Relaxed structures: P4mm BaTiO3(110) on Pnma YScO3(001)

2 cells of BaTiO3(110) on 1 of YScO3(001), with [1-10] along [100]; the film is strained by +1.6% and −2.3% in the plane and +1.2% along its normal. The learned potential PET-MAD placed the film on the substrate, for up to three pairs of terminations. DFT then relaxed up to 6 Å on each side of the interface, with the rest of the substrate held and the rest of the film rigid, and the same atoms of each slab alone.

The strained slab of P4mm BaTiO3(110) alone (14 Ba, 42 O and 14 Ti atoms), relaxed in r2SCAN+rVV10:
70
Lattice="5.7148 0 0 0 7.8883 0 0 0 33.6" pbc="T T F"
O 1.203 3.936 7.104
O 1.203 7.88 7.105
Ba 5.521 1.965 8.172
Ba 5.521 5.909 8.173
O 2.831 1.963 8.251
Ti 2.431 3.935 8.329
O 2.831 5.907 8.251
Ti 2.431 7.88 8.329
O 4.247 3.934 9.637
O 4.247 7.878 9.637
O 1.32 3.933 9.759
O 1.32 7.877 9.759
Ti 5.413 0.005 11.084
Ba 2.663 1.968 11.133
O 5.587 1.956 11.088
Ti 5.413 3.949 11.084
Ba 2.663 5.912 11.133
O 5.587 5.9 11.089
O 4.161 3.929 12.472
O 4.161 7.873 12.472
O 1.312 3.93 12.581
O 1.312 7.874 12.581
Ti 2.552 0.029 13.959
O 2.751 1.939 13.957
Ba 5.498 1.975 13.957
Ti 2.552 3.973 13.959
O 2.751 5.883 13.957
Ba 5.498 5.919 13.957
O 1.32 3.926 15.345
O 1.32 7.87 15.345
O 4.176 3.925 15.415
O 4.176 7.87 15.415
Ti 5.41 0.029 16.804
O 5.608 1.939 16.802
Ba 2.64 1.975 16.802
Ti 5.41 3.973 16.804
Ba 2.64 5.919 16.802
O 5.608 5.883 16.802
O 4.177 3.926 18.19
O 4.177 7.87 18.19
O 1.318 3.925 18.26
O 1.318 7.87 18.26
Ti 2.552 0.029 19.649
O 2.751 1.939 19.647
Ba 5.498 1.975 19.647
Ti 2.552 3.973 19.649
O 2.751 5.883 19.647
Ba 5.498 5.919 19.647
O 1.32 3.926 21.035
O 1.32 7.87 21.035
O 4.176 3.925 21.105
O 4.176 7.87 21.105
Ti 5.407 0.02 22.522
O 5.581 1.945 22.511
Ba 2.655 1.97 22.457
Ti 5.407 3.964 22.522
Ba 2.655 5.914 22.457
O 5.581 5.889 22.511
O 1.306 3.928 23.847
O 1.306 7.872 23.847
O 4.24 3.93 23.962
O 4.24 7.874 23.962
Ti 2.428 3.938 25.265
Ti 2.428 7.882 25.265
O 2.832 1.959 25.352
O 2.832 5.903 25.352
Ba 5.51 1.965 25.456
Ba 5.51 5.909 25.456
O 1.221 3.933 26.51
O 1.221 7.877 26.51
